Relaxed structures: P42/mnm RuO2(100) on Fd-3m ZrW2(110)

3 cells of RuO2(100) on 1 of ZrW2(110), with [01-1] along [1-10]; the film is strained by −0.1% and −1.7% in the plane and +1.1% along its normal. The learned potential PET-MAD placed the film on the substrate, for up to three pairs of terminations. DFT then relaxed up to 6 Å on each side of the interface, with the rest of the substrate held and the rest of the film rigid, and the same atoms of each slab alone.

The interface (36 O, 18 Ru, 20 W and 10 Zr atoms), relaxed in r2SCAN+rVV10:
84
Lattice="5.3788 0 0 0 7.6068 0 0 0 40.32" pbc="T T F"
Zr 0.004 1.954 7.427
W 1.351 4.753 7.38
W 4.04 4.754 7.381
Zr 2.691 7.557 7.427
W 2.697 2.848 8.527
W 0.004 6.658 8.523
W 1.346 0.949 9.904
W 4.037 0.951 9.904
Zr 0.002 3.826 9.926
Zr 2.69 5.677 9.925
W 2.691 2.849 11.29
W 0.002 6.658 11.29
Zr 2.689 0 12.62
Zr 0 1.902 12.62
W 1.345 4.754 12.62
W 4.034 4.754 12.62
W 2.689 2.853 13.965
W 0 6.656 13.965
W 1.334 0.959 15.303
W 4.023 0.956 15.316
Zr 0.005 3.809 15.344
Zr 2.687 5.695 15.298
W 2.688 2.796 16.725
W 5.362 6.675 16.665
Zr 2.639 7.566 17.904
Zr 0.034 1.964 18.031
W 1.407 4.795 18.036
W 3.963 4.788 17.962
O 4.571 3.521 19.397
W 5.136 6.706 19.393
W 2.832 2.608 19.497
O 2.647 0.714 19.893
O 0.935 5.279 19.945
Ru 2.715 6.095 20.479
Ru 0.799 3.404 20.584
Ru 4.619 1.139 20.714
O 2.695 4.034 21.163
O 4.434 6.748 21.302
O 0.794 1.691 21.6
O 1.692 6.71 22.126
O 3.452 1.682 22.231
O 5.219 4.214 22.184
Ru 1.842 0.9 23.013
Ru 3.611 3.47 23.002
Ru 0.055 5.976 22.992
O 0.207 0.146 23.844
O 1.984 2.701 23.844
O 3.777 5.259 23.82
O 2.904 0.152 24.38
O 4.668 2.716 24.395
O 1.102 5.231 24.379
Ru 4.49 0.939 25.246
Ru 0.899 3.473 25.246
Ru 2.696 6.01 25.246
O 0.69 1.721 26.152
O 2.482 4.257 26.152
O 4.275 6.793 26.152
O 3.377 1.728 26.589
O 5.17 4.264 26.589
O 1.584 6.799 26.589
Ru 1.813 0.921 27.503
Ru 3.606 3.456 27.503
Ru 0.02 5.992 27.503
O 0.228 0.14 28.38
O 2.021 2.675 28.38
O 3.814 5.211 28.38
O 2.92 0.14 28.887
O 4.713 2.676 28.887
O 1.127 5.212 28.887
Ru 4.514 0.914 29.774
Ru 0.928 3.45 29.774
Ru 2.721 5.986 29.774
O 0.734 1.686 30.646
O 2.527 4.221 30.646
O 4.319 6.757 30.646
O 3.442 1.67 31.192
O 5.234 4.205 31.192
O 1.649 6.741 31.192
Ru 1.759 0.959 32.045
Ru 3.552 3.495 32.045
Ru 5.345 6.03 32.045
O 0.395 0.022 32.97
O 2.188 2.557 32.97
O 3.981 5.093 32.97

The slab of Fd-3m ZrW2(110) alone (20 W and 10 Zr atoms), relaxed in r2SCAN+rVV10:
30
Lattice="5.3788 0 0 0 7.6068 0 0 0 25.6" pbc="T T F"
W 1.351 4.753 6.93
W 4.04 4.754 6.931
Zr 0.004 1.954 6.977
Zr 2.691 7.557 6.977
W 2.697 2.848 8.077
W 0.004 6.658 8.073
W 1.346 0.949 9.454
W 4.037 0.951 9.454
Zr 0.002 3.826 9.476
Zr 2.69 5.677 9.474
W 2.691 2.849 10.84
W 0.002 6.658 10.84
Zr 2.689 0 12.17
Zr 0 1.902 12.17
W 1.345 4.754 12.17
W 4.034 4.754 12.17
W 2.689 2.853 13.514
W 0 6.656 13.514
W 1.345 0.952 14.831
W 4.034 0.951 14.831
Zr -0.001 3.812 14.879
Zr 2.689 5.698 14.879
W 2.689 2.848 16.217
W 0 6.662 16.216
Zr 2.689 0.004 17.496
Zr -0.001 1.898 17.496
W 1.344 4.753 17.604
W 4.034 4.756 17.603
W 2.69 2.771 18.687
W 0.001 6.737 18.686

The strained slab of P42/mnm RuO2(100) alone (36 O and 18 Ru atoms), relaxed in r2SCAN+rVV10:
54
Lattice="5.3788 0 0 0 7.6068 0 0 0 26.88" pbc="T T F"
O 3.444 0.118 6.832
O 5.236 2.654 6.832
O 1.651 5.189 6.832
Ru 4.793 1.066 7.776
Ru 1.207 3.601 7.776
Ru 3 6.137 7.776
O 1.102 1.774 8.625
O 2.895 4.31 8.625
O 4.688 6.845 8.625
O 3.771 1.79 9.181
O 0.185 4.325 9.181
O 1.978 6.861 9.181
Ru 2.168 1.021 10.043
Ru 3.961 3.556 10.043
Ru 0.375 6.092 10.043
O 0.563 0.253 10.921
O 2.356 2.789 10.922
O 4.149 5.325 10.921
O 3.249 0.254 11.437
O 5.042 2.79 11.437
O 1.456 5.325 11.437
Ru 4.836 1.034 12.318
Ru 1.25 3.57 12.318
Ru 3.043 6.105 12.318
O 1.04 1.819 13.217
O 2.832 4.355 13.217
O 4.625 6.89 13.217
O 3.727 1.826 13.655
O 0.141 4.361 13.655
O 1.934 6.897 13.655
Ru 2.163 1.018 14.568
Ru 3.956 3.554 14.568
Ru 0.37 6.09 14.568
O 0.578 0.238 15.445
O 2.371 2.773 15.445
O 4.164 5.309 15.445
O 3.27 0.238 15.953
O 5.063 2.774 15.953
O 1.477 5.309 15.953
Ru 4.864 1.012 16.839
Ru 1.278 3.548 16.839
Ru 3.071 6.083 16.839
O 1.084 1.783 17.711
O 2.877 4.319 17.711
O 4.67 6.855 17.711
O 3.792 1.768 18.257
O 0.206 4.303 18.257
O 1.999 6.839 18.257
Ru 2.109 1.057 19.11
Ru 3.902 3.592 19.11
Ru 0.316 6.128 19.11
O 0.745 0.119 20.035
O 2.538 2.655 20.035
O 4.331 5.191 20.035

The interface (36 O, 18 Ru, 20 W and 10 Zr atoms), relaxed in r2SCAN+rVV10:
84
Lattice="5.3788 0 0 0 7.6068 0 0 0 40.32" pbc="T T F"
W 2.69 2.827 6.859
W 1.328 0.921 7.935
W 4.058 0.925 7.94
Zr 0.005 3.715 8.036
Zr 2.692 5.623 8.024
W 0.006 6.653 9.154
W 2.693 2.855 9.316
Zr 0.002 1.87 10.589
W 1.336 4.777 10.595
W 4.048 4.777 10.596
Zr 2.69 7.596 10.565
W 2.691 2.857 11.963
W 0.001 6.663 11.95
W 1.345 0.951 13.286
W 4.034 0.951 13.286
Zr 0 3.803 13.286
Zr 2.689 5.705 13.286
W 2.692 2.86 14.627
W 0 6.662 14.632
Zr 2.688 0.027 16.003
Zr 0.002 1.887 15.997
W 1.341 4.763 15.985
W 4.036 4.76 15.98
W 2.695 2.847 17.295
W 0.006 6.687 17.327
Zr 0.051 3.778 18.621
Zr 2.627 5.769 18.607
W 4.092 0.909 18.665
W 1.378 0.977 18.734
O 2.742 7.443 19.918
W 2.829 3.134 19.956
O 1.255 4.589 20.116
O 4.437 2.174 20.359
Ru 4.576 0.18 21.216
Ru 0.881 2.675 21.218
Ru 2.909 5.4 21.258
O 2.662 3.489 21.98
O 4.53 6.027 22.001
O 0.812 0.92 22.05
O 3.529 0.983 22.628
O 5.308 3.533 22.701
O 1.726 6.061 22.659
Ru 1.912 0.225 23.487
Ru 3.726 2.744 23.537
Ru 0.144 5.288 23.532
O 2.095 1.997 24.371
O 3.892 4.53 24.381
O 0.317 7.065 24.382
O 4.8 1.986 24.901
O 1.21 4.529 24.91
O 3.003 7.066 24.871
Ru 4.592 0.235 25.769
Ru 1.008 2.768 25.774
Ru 2.799 5.312 25.77
O 0.792 1.02 26.676
O 2.585 3.556 26.676
O 4.378 6.092 26.676
O 3.479 1.027 27.113
O 5.272 3.563 27.113
O 1.686 6.098 27.113
Ru 1.915 0.22 28.027
Ru 3.708 2.755 28.027
Ru 0.122 5.291 28.027
O 2.124 1.974 28.904
O 3.917 4.51 28.904
O 0.331 7.046 28.904
O 4.815 1.975 29.412
O 1.23 4.511 29.412
O 3.022 7.046 29.412
Ru 4.617 0.213 30.298
Ru 1.031 2.749 30.298
Ru 2.824 5.285 30.298
O 0.836 0.985 31.17
O 2.629 3.52 31.17
O 4.422 6.056 31.17
O 3.544 0.969 31.716
O 5.337 3.504 31.716
O 1.751 6.04 31.716
Ru 1.862 0.258 32.569
Ru 3.654 2.794 32.569
Ru 0.069 5.329 32.569
O 2.291 1.856 33.494
O 4.084 4.392 33.494
O 0.498 6.928 33.494

The slab of Fd-3m ZrW2(110) alone (20 W and 10 Zr atoms), relaxed in r2SCAN+rVV10:
30
Lattice="5.3788 0 0 0 7.6068 0 0 0 25.92" pbc="T T F"
W 2.69 2.827 6.534
W 1.328 0.921 7.61
W 4.058 0.925 7.614
Zr 0.005 3.715 7.71
Zr 2.692 5.623 7.698
W 0.006 6.653 8.828
W 2.693 2.855 8.991
Zr 2.69 7.596 10.24
Zr 0.002 1.87 10.264
W 1.336 4.777 10.27
W 4.048 4.777 10.271
W 2.691 2.857 11.637
W 0.001 6.663 11.625
W 1.345 0.951 12.96
W 4.034 0.951 12.96
Zr 0 3.803 12.96
Zr 2.689 5.705 12.96
W 2.69 2.847 14.291
W 0 6.658 14.31
Zr 0 1.879 15.651
W 1.34 4.758 15.655
W 4.039 4.758 15.655
Zr 2.69 7.598 15.674
W 2.688 2.832 16.95
W 0.001 6.688 17.059
W 1.332 0.921 18.328
W 4.047 0.921 18.326
Zr 0 3.704 18.251
Zr 2.689 5.649 18.297
W 2.69 2.822 19.444

The interface (36 O, 18 Ru, 20 W and 10 Zr atoms), relaxed in r2SCAN+rVV10:
84
Lattice="5.3788 0 0 0 7.6068 0 0 0 40.32" pbc="T T F"
W 0.006 6.556 7.046
W 2.695 2.955 7.051
W 1.348 0.947 8.102
W 4.037 0.947 8.104
Zr 0.004 3.793 8.225
Zr 2.695 5.71 8.226
W 2.692 2.862 9.511
W 0.004 6.644 9.511
Zr 0 1.9 10.828
Zr 2.689 7.605 10.827
W 1.347 4.753 10.868
W 4.036 4.753 10.867
W 2.689 2.853 12.206
W 0 6.656 12.206
W 1.345 0.951 13.551
W 4.034 0.951 13.551
Zr 0 3.803 13.551
Zr 2.689 5.705 13.551
W 2.686 2.851 14.904
W 5.377 6.653 14.896
Zr 2.678 0.032 16.208
Zr 5.364 1.901 16.258
W 1.329 4.746 16.258
W 4.027 4.744 16.281
W 2.673 2.791 17.602
W 5.359 6.72 17.564
Zr 2.635 5.699 18.787
W 1.331 0.928 18.923
W 4.028 0.959 18.968
Zr 0.055 3.858 18.982
O 2.72 7.454 19.872
O 5.355 1.956 20.106
O 1.615 4.579 20.177
Ru 1.798 2.646 20.964
Ru 5.304 7.591 21.095
Ru 3.564 5.142 21.176
O 3.463 3.299 21.761
O 1.594 0.862 21.882
O 5.2 5.855 21.884
O 4.278 0.836 22.476
O 0.726 3.344 22.471
O 2.438 5.943 22.497
Ru 2.636 0.097 23.307
Ru 4.485 2.594 23.304
Ru 0.882 5.122 23.343
O 2.852 1.864 24.186
O 4.64 4.367 24.187
O 1.044 6.918 24.191
O 0.163 1.844 24.708
O 1.964 4.377 24.712
O 3.74 6.928 24.689
Ru 5.329 0.093 25.581
Ru 1.754 2.625 25.586
Ru 3.542 5.165 25.578
O 1.536 0.876 26.484
O 3.329 3.412 26.484
O 5.122 5.947 26.484
O 4.223 0.883 26.922
O 0.638 3.418 26.922
O 2.43 5.954 26.922
Ru 2.659 0.075 27.836
Ru 4.452 2.611 27.836
Ru 0.866 5.147 27.836
O 2.868 1.83 28.713
O 4.661 4.366 28.713
O 1.075 6.901 28.713
O 0.181 1.831 29.22
O 1.974 4.366 29.22
O 3.767 6.902 29.22
Ru 5.361 0.069 30.106
Ru 1.775 2.605 30.106
Ru 3.568 5.14 30.106
O 1.58 0.841 30.978
O 3.373 3.376 30.978
O 5.166 5.912 30.978
O 4.288 0.825 31.525
O 0.702 3.36 31.525
O 2.495 5.896 31.525
Ru 2.606 0.114 32.378
Ru 4.399 2.649 32.378
Ru 0.813 5.185 32.378
O 3.035 1.712 33.302
O 4.828 4.248 33.302
O 1.242 6.783 33.302

The slab of Fd-3m ZrW2(110) alone (20 W and 10 Zr atoms), relaxed in r2SCAN+rVV10:
30
Lattice="5.3788 0 0 0 7.6068 0 0 0 25.6" pbc="T T F"
W 2.695 2.955 6.934
W 0.006 6.556 6.931
W 1.348 0.947 7.986
W 4.037 0.947 7.989
Zr 0.004 3.793 8.109
Zr 2.695 5.71 8.11
W 2.692 2.862 9.395
W 0.004 6.644 9.395
Zr 0 1.9 10.712
Zr 2.689 7.605 10.711
W 1.347 4.753 10.752
W 4.036 4.753 10.751
W 2.689 2.853 12.09
W 0 6.656 12.09
W 1.345 0.951 13.435
W 4.034 0.951 13.435
Zr 0 3.803 13.435
Zr 2.689 5.705 13.435
W 2.689 2.855 14.766
W 0 6.654 14.766
Zr 2.689 0.022 16.132
Zr 0 1.88 16.132
W 1.345 4.754 16.14
W 4.034 4.754 16.14
W 2.689 2.835 17.484
W 0 6.674 17.484
W 1.345 0.951 18.689
W 4.034 0.951 18.689
Zr 0 3.745 18.676
Zr 2.689 5.764 18.677
